Relaxed structures from a DFT study of an adatom of C on free-standing monolayer 2H-MoSe2

They can include metastable forms and reference structures, such as a clean host or a free molecule. Learned potentials proposed many of the starting structures, and made any amorphous part.

A slab (CMo36Se72, charge +1, net moment 1 μB), relaxed in HSE06:
109
Lattice="19.6876 0 0 -9.8438 17.05 0 0 0 19" pbc="T T F"
Se 0 1.991 7.673
Se -8.148 16.071 7.696
Se 8.143 16.068 7.69
Se 3.301 1.894 7.792
Se 6.572 1.891 7.804
Se 9.842 1.892 7.808
Se 13.112 1.893 7.802
Se 16.383 1.9 7.784
Se -1.654 4.738 7.794
Se 1.654 4.737 7.795
Se 4.928 4.742 7.803
Se 8.205 4.737 7.805
Se 11.481 4.738 7.804
Se 14.757 4.745 7.801
Se -3.284 7.581 7.811
Se 0 7.572 7.814
Se 3.284 7.58 7.811
Se 6.563 7.581 7.808
Se 9.844 7.579 7.806
Se 13.125 7.582 7.808
Se -4.925 10.424 7.816
Se -1.642 10.421 7.817
Se 1.642 10.421 7.816
Se 4.924 10.423 7.814
Se 8.202 10.418 7.807
Se 11.488 10.418 7.807
Se -6.573 13.265 7.815
Se -3.289 13.266 7.82
Se 0 13.263 7.818
Se 3.289 13.266 7.818
Se 6.573 13.261 7.809
Se 9.847 13.255 7.807
Se -4.931 16.11 7.816
Se -1.644 16.103 7.817
Se 1.642 16.104 7.815
Se 4.927 16.112 7.808
Mo -0.002 0.016 9.126
Mo 16.434 0.022 9.441
Mo 1.67 2.819 9.425
Mo 14.753 2.845 9.448
Mo 18.015 2.817 9.42
Mo 8.227 14.219 9.45
Mo 3.247 0.013 9.453
Mo 6.556 0.006 9.465
Mo 9.844 0.002 9.465
Mo 13.131 0.006 9.462
Mo 4.932 2.842 9.451
Mo 8.204 2.843 9.458
Mo 11.481 2.844 9.457
Mo 0 5.659 9.451
Mo 3.284 5.68 9.456
Mo 6.566 5.685 9.457
Mo 9.843 5.685 9.456
Mo 13.12 5.686 9.456
Mo 16.403 5.68 9.456
Mo -1.642 8.52 9.463
Mo 1.643 8.52 9.463
Mo 4.925 8.525 9.463
Mo 8.204 8.525 9.459
Mo 11.483 8.526 9.459
Mo 14.763 8.526 9.463
Mo -3.285 11.369 9.467
Mo 0 11.367 9.467
Mo 3.286 11.369 9.466
Mo 6.57 11.37 9.463
Mo 9.846 11.361 9.457
Mo 13.118 11.37 9.465
Mo -4.938 14.217 9.465
Mo -1.644 14.211 9.468
Mo 1.645 14.212 9.467
Mo 4.94 14.219 9.46
Mo 11.463 14.228 9.457
Se 3.295 1.907 11.098
Se 6.567 1.901 11.112
Se 9.844 1.898 11.112
Se 13.12 1.901 11.109
Se 16.389 1.908 11.093
Se -1.642 4.707 11.093
Se 1.642 4.71 11.094
Se 4.928 4.737 11.106
Se 8.205 4.738 11.109
Se 11.482 4.738 11.108
Se 14.758 4.738 11.105
Se -3.283 7.572 11.111
Se 0 7.559 11.106
Se 3.283 7.573 11.112
Se 6.565 7.577 11.111
Se 9.844 7.577 11.109
Se 13.122 7.577 11.111
Se -4.926 10.421 11.115
Se -1.642 10.416 11.115
Se 1.643 10.417 11.115
Se 4.927 10.421 11.114
Se 8.206 10.415 11.112
Se 11.481 10.414 11.114
Se 9.843 13.248 11.105
Se -6.579 13.27 11.111
Se -3.29 13.267 11.116
Se 0.001 13.263 11.117
Se 3.293 13.269 11.112
Se 6.58 13.271 11.107
Se -4.945 16.116 11.109
Se -1.644 16.107 11.116
Se 1.646 16.107 11.114
Se 4.949 16.118 11.104
C 9.867 16.968 11.149
Se 0.001 1.874 11.166
Se -8.144 16.062 11.327
Se 8.168 16.076 11.285

A slab (CMo36Se72, charge +1, net moment 1 μB), relaxed in HSE06:
109
Lattice="19.6876 0 0 -9.8438 17.05 0 0 0 19" pbc="T T F"
Se 16.406 1.962 7.7
Se 4.862 16.069 7.699
Se 8.289 16.053 7.68
Se 0.012 1.912 7.797
Se 3.291 1.897 7.811
Se 6.566 1.893 7.817
Se 9.842 1.893 7.816
Se 13.12 1.898 7.816
Se -1.637 4.726 7.822
Se 1.644 4.747 7.812
Se 4.925 4.738 7.814
Se 8.205 4.735 7.815
Se 11.485 4.739 7.816
Se 14.763 4.726 7.822
Se -3.28 7.569 7.828
Se 0 7.575 7.825
Se 3.279 7.579 7.817
Se 6.563 7.574 7.814
Se 9.847 7.575 7.817
Se 13.128 7.573 7.824
Se -4.921 10.417 7.825
Se -1.638 10.418 7.827
Se 1.643 10.421 7.825
Se 4.914 10.41 7.811
Se 8.206 10.409 7.81
Se 11.486 10.415 7.819
Se 6.555 13.24 7.795
Se 9.839 13.248 7.802
Se -6.567 13.264 7.822
Se -3.279 13.261 7.825
Se 0.008 13.264 7.827
Se 3.292 13.262 7.82
Se -8.194 16.113 7.802
Se -4.917 16.103 7.819
Se -1.636 16.103 7.824
Se 1.647 16.111 7.82
Mo 6.577 17.042 9.129
Mo -0.004 0.038 9.43
Mo 8.168 14.193 9.429
Mo 3.28 0.004 9.464
Mo 6.565 0.002 9.472
Mo 9.851 0.004 9.473
Mo 13.149 0.012 9.461
Mo 4.926 2.844 9.465
Mo 8.204 2.842 9.468
Mo 11.48 2.844 9.466
Mo 14.769 2.814 9.463
Mo 18.046 2.805 9.456
Mo 1.648 2.85 9.458
Mo 0.002 5.675 9.473
Mo 3.284 5.684 9.467
Mo 6.564 5.682 9.465
Mo 9.844 5.682 9.468
Mo 13.125 5.675 9.473
Mo 16.406 5.664 9.472
Mo -1.639 8.52 9.477
Mo 1.643 8.524 9.474
Mo 4.923 8.522 9.467
Mo 8.203 8.52 9.465
Mo 11.484 8.522 9.472
Mo 14.766 8.52 9.476
Mo -3.281 11.366 9.476
Mo 0.005 11.368 9.476
Mo 3.29 11.369 9.472
Mo 6.559 11.355 9.457
Mo 9.839 11.365 9.464
Mo 13.12 11.367 9.472
Mo -4.925 14.212 9.471
Mo -1.636 14.21 9.475
Mo 1.658 14.218 9.471
Mo 4.954 14.225 9.453
Mo 11.464 14.22 9.459
Se 0.019 1.901 11.104
Se 3.286 1.899 11.114
Se 6.564 1.897 11.12
Se 9.842 1.899 11.122
Se 13.115 1.9 11.113
Se -1.641 4.707 11.116
Se 1.649 4.736 11.12
Se 4.925 4.737 11.118
Se 8.202 4.736 11.119
Se 11.479 4.735 11.122
Se 14.766 4.717 11.118
Se -3.28 7.565 11.124
Se 0.002 7.571 11.124
Se 3.285 7.575 11.121
Se 6.564 7.574 11.117
Se 9.842 7.575 11.12
Se 13.124 7.573 11.124
Se -4.925 10.42 11.124
Se -1.639 10.418 11.126
Se 1.647 10.421 11.124
Se 4.926 10.412 11.119
Se 8.201 10.413 11.114
Se 11.479 10.421 11.12
Se 6.566 13.241 11.103
Se -6.578 13.27 11.114
Se -3.283 13.264 11.124
Se 0.012 13.267 11.123
Se 3.307 13.276 11.114
Se 9.819 13.274 11.101
Se -8.226 16.117 11.101
Se -4.926 16.106 11.12
Se -1.637 16.106 11.124
Se 1.658 16.112 11.117
C 16.337 0.046 11.152
Se 8.185 16.114 11.171
Se 16.401 1.956 11.32
Se 4.872 16.08 11.31

A slab (CMo36Se72, net moment 2 μB), relaxed in HSE06:
109
Lattice="19.6876 0 0 -9.8438 17.05 0 0 0 19" pbc="T T F"
Se 6.431 13.182 7.695
Se 9.975 13.182 7.695
Se 8.203 16.251 7.694
Se 0.012 1.909 7.866
Se 3.287 1.902 7.881
Se 6.564 1.892 7.889
Se 9.842 1.892 7.89
Se 13.12 1.902 7.881
Se 16.395 1.909 7.866
Se -1.64 4.736 7.892
Se 1.641 4.738 7.893
Se 4.919 4.735 7.891
Se 8.203 4.731 7.89
Se 11.487 4.734 7.891
Se 14.766 4.738 7.893
Se -3.28 7.575 7.897
Se -0.001 7.575 7.898
Se 3.277 7.572 7.893
Se 6.556 7.565 7.881
Se 9.851 7.565 7.881
Se 13.13 7.572 7.893
Se -4.918 10.414 7.892
Se -1.64 10.415 7.898
Se 1.638 10.414 7.892
Se 4.912 10.398 7.867
Se 8.203 10.393 7.858
Se 11.495 10.398 7.866
Se -6.541 13.258 7.866
Se -3.277 13.255 7.893
Se -0.004 13.255 7.894
Se 3.26 13.258 7.867
Se -8.182 16.111 7.857
Se -4.909 16.098 7.881
Se -1.64 16.096 7.891
Se 1.629 16.098 7.881
Se 4.901 16.111 7.857
Mo 8.203 14.204 9.004
Mo 3.29 0.002 9.521
Mo 13.116 0.002 9.521
Mo 1.641 2.837 9.535
Mo 4.923 2.84 9.538
Mo 8.203 2.838 9.54
Mo 11.484 2.84 9.539
Mo 14.766 2.837 9.535
Mo 18.047 2.826 9.525
Mo 0 5.678 9.545
Mo 3.281 5.68 9.545
Mo 6.562 5.679 9.538
Mo 9.845 5.679 9.538
Mo 13.126 5.68 9.545
Mo 16.406 5.678 9.545
Mo -1.64 8.521 9.549
Mo 1.642 8.522 9.545
Mo 4.923 8.522 9.535
Mo 8.203 8.512 9.52
Mo 11.484 8.522 9.535
Mo 14.765 8.522 9.545
Mo -3.282 11.364 9.545
Mo 0.001 11.364 9.545
Mo 3.291 11.369 9.525
Mo 6.572 11.363 9.486
Mo 9.835 11.363 9.486
Mo 13.116 11.369 9.525
Mo -8.206 14.213 9.486
Mo -4.922 14.206 9.535
Mo -1.64 14.205 9.545
Mo 1.641 14.206 9.535
Mo 4.925 14.213 9.486
Mo -9.838 17.039 9.485
Mo -3.279 17.047 9.539
Mo -0.001 17.047 9.539
Mo 6.557 17.038 9.485
Se 8.203 10.42 11.142
C 8.203 14.203 11.051
Se -8.206 16.098 11.142
Se 4.925 16.098 11.142
Se -0.004 1.86 11.167
Se 3.282 1.886 11.183
Se 6.562 1.891 11.189
Se 9.844 1.891 11.189
Se 13.125 1.887 11.183
Se 16.411 1.86 11.167
Se -1.64 4.716 11.187
Se 1.639 4.726 11.193
Se 4.924 4.732 11.192
Se 8.203 4.733 11.189
Se 11.483 4.732 11.192
Se 14.767 4.726 11.193
Se -3.283 7.573 11.197
Se 0.002 7.573 11.197
Se 3.286 7.579 11.193
Se 6.567 7.577 11.183
Se 9.84 7.577 11.183
Se 13.121 7.579 11.192
Se -4.936 10.424 11.187
Se -1.64 10.418 11.197
Se 1.655 10.424 11.187
Se 4.945 10.435 11.167
Se 11.461 10.435 11.167
Se -6.59 13.269 11.168
Se -3.287 13.26 11.193
Se 0.006 13.26 11.193
Se 3.309 13.269 11.168
Se -4.925 16.102 11.183
Se -1.64 16.101 11.192
Se 1.645 16.102 11.184
Se 6.547 13.248 11.306
Se 9.86 13.248 11.306
Se 8.203 16.115 11.304

A slab (CMo36Se72, net moment 2 μB), relaxed in HSE06:
109
Lattice="19.6876 0 0 -9.8438 17.05 0 0 0 19" pbc="T T F"
Se 0.002 2.045 7.696
Se -8.071 16.028 7.696
Se 8.073 16.027 7.695
Se 3.304 1.907 7.858
Se 6.576 1.893 7.882
Se 9.845 1.891 7.892
Se 13.114 1.893 7.882
Se 16.387 1.907 7.858
Se 4.928 4.748 7.882
Se 8.206 4.737 7.891
Se 11.484 4.737 7.89
Se 14.762 4.747 7.882
Se -1.65 4.754 7.867
Se 1.653 4.754 7.867
Se -3.28 7.583 7.894
Se 0.001 7.582 7.893
Se 3.283 7.583 7.895
Se 6.561 7.58 7.892
Se 9.845 7.576 7.89
Se 13.129 7.58 7.892
Se -4.916 10.417 7.894
Se -1.638 10.42 7.899
Se 1.641 10.42 7.899
Se 4.919 10.417 7.895
Se 8.197 10.41 7.882
Se 11.493 10.41 7.882
Se -6.551 13.243 7.867
Se 6.554 13.242 7.868
Se 9.845 13.237 7.858
Se -3.277 13.259 7.893
Se 0.001 13.26 7.899
Se 3.279 13.259 7.894
Se -4.9 16.104 7.868
Se -1.635 16.101 7.895
Se 1.638 16.1 7.895
Se 4.902 16.104 7.868
Mo -0.001 -0.001 9.005
Mo 3.279 0.009 9.487
Mo 6.563 0.001 9.536
Mo 9.845 0 9.546
Mo 13.127 0.001 9.536
Mo 16.412 0.008 9.486
Mo 1.648 2.834 9.486
Mo 4.932 2.847 9.521
Mo 8.206 2.842 9.54
Mo 11.484 2.842 9.54
Mo 14.758 2.847 9.521
Mo 18.043 2.834 9.486
Mo -3.28 5.682 9.536
Mo 0.001 5.672 9.526
Mo 3.283 5.682 9.536
Mo 6.565 5.685 9.54
Mo 9.845 5.684 9.541
Mo 13.126 5.685 9.54
Mo -4.92 8.525 9.546
Mo -1.639 8.524 9.546
Mo 1.642 8.524 9.546
Mo 4.923 8.525 9.546
Mo 8.204 8.524 9.54
Mo 11.487 8.524 9.539
Mo -6.562 11.367 9.536
Mo -3.281 11.368 9.546
Mo 0.001 11.367 9.55
Mo 3.284 11.367 9.546
Mo 6.565 11.367 9.536
Mo 9.845 11.357 9.521
Mo -4.93 14.214 9.526
Mo -1.64 14.209 9.546
Mo 1.643 14.209 9.546
Mo 4.933 14.214 9.526
Mo 8.214 14.207 9.486
Mo 11.476 14.208 9.486
C 0.001 0 11.052
Se 3.28 1.893 11.143
Se 16.411 1.893 11.143
Se 9.845 13.265 11.143
Se 6.56 1.897 11.185
Se 9.845 1.896 11.193
Se 13.131 1.897 11.185
Se -1.634 4.706 11.168
Se 1.637 4.706 11.168
Se 4.924 4.732 11.185
Se 8.204 4.736 11.19
Se 11.486 4.736 11.19
Se 14.767 4.732 11.184
Se -3.279 7.571 11.194
Se 0.001 7.561 11.188
Se 3.281 7.571 11.194
Se 6.566 7.577 11.193
Se 9.845 7.578 11.19
Se 13.125 7.577 11.193
Se -4.926 10.424 11.194
Se -1.641 10.419 11.198
Se 1.644 10.419 11.198
Se 4.928 10.424 11.194
Se 8.209 10.422 11.184
Se 11.482 10.422 11.184
Se -6.585 13.281 11.168
Se -3.294 13.27 11.188
Se 0.001 13.263 11.198
Se 3.297 13.269 11.189
Se 6.587 13.28 11.168
Se -4.949 16.114 11.169
Se -1.646 16.105 11.194
Se 1.648 16.105 11.194
Se 4.951 16.114 11.168
Se 0.002 1.912 11.305
Se -8.186 16.095 11.305
Se 8.189 16.094 11.305

A slab (CMo36Se72, charge -1, net moment 1 μB), relaxed in HSE06:
109
Lattice="19.6876 0 0 -9.8438 17.05 0 0 0 19" pbc="T T F"
Se 6.256 13.206 7.645
Se 10.151 13.206 7.647
Se 4.817 10.374 7.847
Se 11.591 10.375 7.848
Se -0.003 1.854 7.939
Se 3.289 1.905 7.94
Se 6.566 1.9 7.937
Se 9.841 1.9 7.937
Se 13.118 1.906 7.939
Se 16.41 1.854 7.939
Se 1.629 4.716 7.934
Se 4.917 4.743 7.921
Se 8.204 4.749 7.918
Se 11.491 4.743 7.921
Se 14.779 4.716 7.934
Se -3.267 7.555 7.938
Se -0.013 7.555 7.938
Se 3.249 7.558 7.921
Se 6.551 7.597 7.888
Se 9.857 7.597 7.888
Se 13.158 7.558 7.922
Se -4.875 10.404 7.93
Se -1.64 10.405 7.949
Se 1.595 10.404 7.93
Se 8.204 10.496 7.895
Se -6.478 13.263 7.921
Se 3.198 13.263 7.921
Se -8.173 16.14 7.927
Se -4.897 16.105 7.944
Se 1.616 16.105 7.944
Se 4.893 16.14 7.926
Se -1.64 4.699 7.95
Se -3.26 13.257 7.955
Se -0.02 13.257 7.955
Se 8.203 15.951 8.034
Se -1.64 16.102 7.954
Mo 8.202 13.588 9.018
Mo 4.898 8.528 9.547
Mo 11.509 8.528 9.547
Mo 8.204 8.553 9.51
Mo 6.395 11.401 9.462
Mo 10.012 11.402 9.463
Mo -8.136 14.236 9.535
Mo 4.856 14.236 9.534
Mo 3.311 0.011 9.587
Mo 6.571 0.011 9.596
Mo 9.836 0.011 9.596
Mo 13.096 0.011 9.587
Mo 1.633 2.833 9.59
Mo 14.774 2.833 9.59
Mo 18.047 2.796 9.594
Mo 4.931 2.859 9.582
Mo 8.204 2.859 9.578
Mo 11.477 2.859 9.582
Mo -0.001 5.664 9.591
Mo 3.272 5.674 9.576
Mo 6.559 5.71 9.555
Mo 9.848 5.71 9.555
Mo 13.135 5.674 9.576
Mo 16.408 5.664 9.591
Mo -4.902 8.512 9.582
Mo -1.64 8.506 9.595
Mo 1.622 8.512 9.582
Mo -6.525 11.345 9.56
Mo 3.245 11.345 9.559
Mo -3.266 11.356 9.601
Mo -0.014 11.356 9.601
Mo -4.892 14.209 9.601
Mo -1.64 14.209 9.611
Mo 1.612 14.209 9.6
Mo -9.792 17.032 9.602
Mo 6.512 17.032 9.602
C 8.204 14.237 10.927
Se 8.204 10.515 11.06
Se 3.296 1.908 11.234
Se 6.569 1.918 11.235
Se 9.838 1.918 11.235
Se 13.112 1.908 11.234
Se -1.64 4.704 11.235
Se 1.643 4.726 11.237
Se 14.764 4.726 11.237
Se 4.934 4.761 11.221
Se 8.204 4.774 11.207
Se 11.473 4.761 11.221
Se -3.279 7.557 11.242
Se -0.001 7.557 11.242
Se 3.283 7.575 11.216
Se 6.579 7.626 11.183
Se 9.828 7.626 11.183
Se 13.125 7.574 11.216
Se -4.913 10.405 11.235
Se 1.633 10.405 11.235
Se 4.903 10.423 11.204
Se 11.504 10.423 11.205
Se -6.555 13.247 11.22
Se 3.275 13.247 11.219
Se -8.16 16.096 11.223
Se -4.905 16.111 11.247
Se 1.625 16.111 11.247
Se 4.879 16.096 11.223
Se 0.009 1.871 11.252
Se 16.398 1.871 11.252
Se -1.64 10.398 11.253
Se -3.274 13.252 11.258
Se -0.006 13.252 11.258
Se 6.533 13.28 11.253
Se 9.875 13.28 11.255
Se -1.64 16.115 11.252
Se 8.204 16.113 11.355

A slab (CMo36Se72, charge -1, net moment 3 μB), relaxed in HSE06:
109
Lattice="19.6876 0 0 -9.8438 17.05 0 0 0 19" pbc="T T F"
Se 0 2.042 7.69
Se -8.076 16.029 7.691
Se 8.077 16.029 7.691
Se 3.299 1.905 7.864
Se 6.575 1.893 7.883
Se 9.844 1.892 7.896
Se 13.113 1.893 7.883
Se 16.389 1.904 7.864
Se 4.927 4.747 7.883
Se 8.204 4.736 7.893
Se 11.484 4.736 7.893
Se 14.761 4.747 7.883
Se -1.652 4.751 7.869
Se 1.652 4.751 7.869
Se -3.281 7.581 7.897
Se 0 7.581 7.896
Se 3.281 7.581 7.897
Se 6.561 7.579 7.896
Se 9.844 7.577 7.893
Se 13.127 7.579 7.896
Se -4.919 10.418 7.897
Se -1.64 10.419 7.902
Se 1.641 10.419 7.902
Se 4.92 10.418 7.897
Se 8.196 10.409 7.883
Se 11.492 10.409 7.883
Se -6.555 13.243 7.869
Se 6.555 13.243 7.869
Se 9.844 13.24 7.864
Se -3.278 13.259 7.896
Se 0 13.261 7.902
Se 3.278 13.259 7.896
Se -4.903 16.105 7.869
Se -1.638 16.101 7.897
Se 1.638 16.101 7.897
Se 4.903 16.105 7.869
Mo 0.001 0.001 9.006
Mo 3.269 0 9.485
Mo 6.56 0.003 9.536
Mo 13.128 0.003 9.536
Mo 16.419 0 9.486
Mo -1.634 2.831 9.485
Mo 1.635 2.831 9.485
Mo 4.934 2.849 9.521
Mo 8.203 2.842 9.539
Mo 11.485 2.842 9.539
Mo 14.754 2.849 9.521
Mo 0 5.668 9.525
Mo 3.283 5.679 9.536
Mo 6.563 5.682 9.539
Mo 9.844 5.683 9.541
Mo 13.125 5.682 9.539
Mo 16.405 5.679 9.536
Mo -4.92 8.526 9.546
Mo -1.642 8.523 9.546
Mo 1.643 8.523 9.546
Mo 4.92 8.526 9.546
Mo 8.204 8.525 9.54
Mo 11.484 8.525 9.54
Mo -3.284 11.366 9.546
Mo 0 11.367 9.55
Mo 3.284 11.366 9.546
Mo 6.567 11.367 9.536
Mo 9.844 11.352 9.521
Mo 13.121 11.367 9.536
Mo -8.209 14.218 9.486
Mo -4.935 14.216 9.525
Mo -1.641 14.211 9.546
Mo 1.642 14.211 9.546
Mo 4.935 14.216 9.525
Mo 8.209 14.218 9.486
Mo 0 17.048 9.546
C 0 0 11.057
Se 3.275 1.891 11.135
Se 16.413 1.891 11.136
Se 9.844 13.268 11.136
Se 6.559 1.897 11.183
Se 9.844 1.897 11.189
Se 13.129 1.897 11.183
Se -1.636 4.703 11.165
Se 1.636 4.703 11.165
Se 4.922 4.731 11.183
Se 8.202 4.735 11.188
Se 11.486 4.735 11.188
Se 14.766 4.731 11.183
Se -3.279 7.569 11.191
Se 0 7.561 11.185
Se 3.28 7.569 11.191
Se 6.565 7.576 11.189
Se 9.844 7.579 11.188
Se 13.123 7.576 11.189
Se -4.928 10.425 11.191
Se -1.643 10.418 11.194
Se 1.644 10.418 11.194
Se 4.929 10.425 11.191
Se 8.208 10.422 11.183
Se 11.48 10.422 11.183
Se -6.588 13.282 11.165
Se -3.296 13.27 11.185
Se 0 13.264 11.194
Se 3.296 13.269 11.185
Se 6.589 13.281 11.166
Se -4.952 16.115 11.165
Se -1.649 16.105 11.191
Se 1.649 16.105 11.191
Se 4.953 16.115 11.165
Se 0 1.91 11.31
Se -8.189 16.095 11.31
Se 8.19 16.095 11.31

A slab (CMo36Se72, charge -2), relaxed in HSE06:
109
Lattice="19.6876 0 0 -9.8438 17.05 0 0 0 19" pbc="T T F"
Se 6.212 13.22 7.657
Se 10.195 13.22 7.657
Se 4.783 10.369 7.836
Se 11.624 10.37 7.835
Se 1.623 4.725 7.936
Se 4.911 4.742 7.924
Se 8.204 4.748 7.917
Se 11.496 4.742 7.924
Se 14.784 4.725 7.936
Se -3.262 7.565 7.942
Se -0.019 7.565 7.942
Se 3.237 7.56 7.92
Se 6.546 7.603 7.882
Se 9.861 7.603 7.882
Se 13.169 7.56 7.92
Se -4.863 10.412 7.943
Se 1.582 10.412 7.943
Se 8.203 10.52 7.892
Se -6.459 13.266 7.94
Se 3.178 13.266 7.94
Se -0.009 1.861 7.955
Se 3.282 1.905 7.955
Se 6.564 1.898 7.951
Se 9.843 1.898 7.951
Se 13.125 1.905 7.955
Se 16.416 1.861 7.955
Se -1.64 4.713 7.951
Se -1.641 10.416 7.963
Se -3.256 13.266 7.98
Se -0.025 13.266 7.981
Se -8.189 16.138 7.96
Se -4.905 16.108 7.973
Se -1.64 16.106 7.978
Se 1.624 16.108 7.973
Se 4.908 16.138 7.961
Se 8.203 15.867 8.13
Mo 8.203 13.438 9.036
Mo 6.362 11.373 9.448
Mo 10.045 11.373 9.448
Mo 6.558 5.715 9.549
Mo 9.849 5.715 9.549
Mo 4.885 8.528 9.542
Mo 11.522 8.528 9.542
Mo 8.203 8.564 9.501
Mo 0.04 0.016 9.644
Mo 3.303 0.021 9.612
Mo 6.57 0.017 9.618
Mo 9.837 0.017 9.618
Mo 13.104 0.021 9.612
Mo 16.367 0.016 9.644
Mo 18.047 2.822 9.605
Mo 1.631 2.854 9.599
Mo 4.928 2.863 9.591
Mo 8.204 2.865 9.585
Mo 11.48 2.863 9.591
Mo 14.776 2.854 9.599
Mo -3.278 5.677 9.594
Mo -0.003 5.677 9.594
Mo 3.267 5.681 9.577
Mo 13.14 5.681 9.577
Mo -4.896 8.514 9.588
Mo -1.641 8.515 9.604
Mo 1.615 8.514 9.588
Mo -6.513 11.346 9.572
Mo 3.231 11.345 9.572
Mo -3.26 11.361 9.621
Mo -0.021 11.361 9.621
Mo -8.099 14.228 9.562
Mo -4.887 14.207 9.629
Mo -1.64 14.214 9.638
Mo 1.606 14.207 9.63
Mo 4.818 14.228 9.562
C 8.203 14.233 10.814
Se 8.203 10.506 11.059
Se 3.288 1.924 11.246
Se 6.568 1.93 11.246
Se 9.839 1.93 11.246
Se 13.119 1.924 11.246
Se -1.64 4.726 11.243
Se 1.641 4.743 11.243
Se 14.765 4.743 11.243
Se 4.934 4.772 11.22
Se 8.204 4.787 11.203
Se 11.473 4.772 11.22
Se -3.279 7.564 11.249
Se -0.003 7.563 11.249
Se 3.28 7.577 11.218
Se 6.58 7.634 11.17
Se 9.827 7.634 11.17
Se 13.127 7.578 11.218
Se -4.909 10.402 11.247
Se 1.628 10.401 11.247
Se 4.895 10.411 11.21
Se 11.512 10.411 11.21
Se 6.542 13.267 11.202
Se 9.864 13.267 11.202
Se -8.168 16.099 11.248
Se 4.887 16.098 11.248
Se 0.006 1.908 11.274
Se 16.401 1.908 11.274
Se -1.641 10.399 11.272
Se -6.539 13.238 11.252
Se 3.258 13.237 11.253
Se -3.27 13.253 11.285
Se -0.011 13.253 11.285
Se -4.91 16.12 11.269
Se -1.64 16.125 11.275
Se 1.629 16.12 11.269
Se 8.203 16.165 11.343

A slab (CMo36Se72, charge -2), relaxed in HSE06:
109
Lattice="19.6876 0 0 -9.8438 17.05 0 0 0 19" pbc="T T F"
Se 10.049 12.973 7.659
Se 8.056 16.425 7.658
Se -0.033 2.037 7.835
Se -6.456 13.161 7.835
Se 3.244 1.892 7.881
Se 6.546 1.885 7.916
Se 16.344 1.979 7.939
Se 4.905 4.739 7.923
Se -1.67 4.787 7.944
Se 1.628 4.779 7.92
Se -0.005 7.597 7.942
Se 3.276 7.595 7.936
Se 11.526 10.323 7.939
Se -4.892 10.368 7.944
Se -1.627 10.406 7.942
Se -3.25 13.228 7.92
Se 0.013 13.248 7.936
Se -8.298 16.048 7.891
Se -4.943 16.071 7.881
Se -1.647 16.087 7.923
Se 9.834 1.89 7.951
Se 13.105 1.902 7.973
Se 8.194 4.729 7.951
Se 11.476 4.731 7.978
Se 14.743 4.752 7.981
Se 13.127 7.55 7.981
Se -3.285 7.576 7.963
Se 6.547 7.568 7.955
Se 9.841 7.557 7.973
Se 1.655 10.427 7.951
Se 4.94 10.44 7.955
Se 8.174 10.386 7.961
Se 3.309 13.266 7.955
Se 1.625 16.094 7.955
Se 4.879 16.094 7.961
Se 6.763 13.376 8.129
Mo 8.867 14.592 9.037
Mo 19.576 0.168 9.448
Mo 11.574 14.028 9.448
Mo 4.885 2.826 9.548
Mo 1.612 2.869 9.541
Mo -4.912 14.17 9.542
Mo -6.604 17.026 9.5
Mo -3.313 17.026 9.548
Mo 13.09 0.004 9.612
Mo 16.33 0.079 9.562
Mo 8.177 2.826 9.585
Mo 11.46 2.836 9.618
Mo -1.654 2.892 9.572
Mo 14.743 2.869 9.63
Mo -3.293 5.701 9.621
Mo -0.009 5.707 9.588
Mo 3.27 5.693 9.577
Mo 6.54 5.664 9.591
Mo 9.827 5.664 9.618
Mo 13.114 5.676 9.638
Mo -4.913 8.506 9.621
Mo -1.638 8.526 9.605
Mo 1.638 8.527 9.594
Mo 4.9 8.524 9.599
Mo 8.189 8.493 9.612
Mo 11.497 8.491 9.63
Mo -6.525 11.33 9.572
Mo -3.265 11.346 9.588
Mo 6.562 11.321 9.643
Mo 9.874 11.261 9.562
Mo 0.001 11.363 9.594
Mo 3.292 11.373 9.605
Mo -1.638 14.193 9.577
Mo 1.629 14.19 9.599
Mo 4.883 14.23 9.643
Mo -0.028 17.04 9.59
C 8.176 14.192 10.811
Se -8.286 16.055 11.058
Se 3.235 1.848 11.169
Se -0.013 1.919 11.21
Se 6.512 1.865 11.203
Se 9.804 1.877 11.246
Se 1.634 4.734 11.218
Se 4.89 4.704 11.219
Se 8.168 4.71 11.246
Se -1.638 4.752 11.248
Se 0.005 7.584 11.249
Se 3.269 7.57 11.243
Se 6.534 7.553 11.246
Se -4.906 10.414 11.248
Se -1.633 10.421 11.25
Se 1.644 10.421 11.243
Se 8.218 10.387 11.248
Se -6.548 13.238 11.211
Se 9.843 13.235 11.201
Se -3.286 13.256 11.218
Se -0.013 13.254 11.243
Se -4.986 16.086 11.169
Se -1.685 16.091 11.219
Se 1.605 16.09 11.246
Se 4.902 16.132 11.247
Se 8.18 16.114 11.201
Se 13.098 1.892 11.269
Se 16.408 1.924 11.253
Se 11.459 4.721 11.275
Se 14.761 4.747 11.285
Se -3.269 7.584 11.272
Se 9.829 7.555 11.269
Se 13.132 7.568 11.285
Se 4.907 10.404 11.274
Se 11.511 10.406 11.253
Se 6.504 13.227 11.342
Se 3.261 13.256 11.274
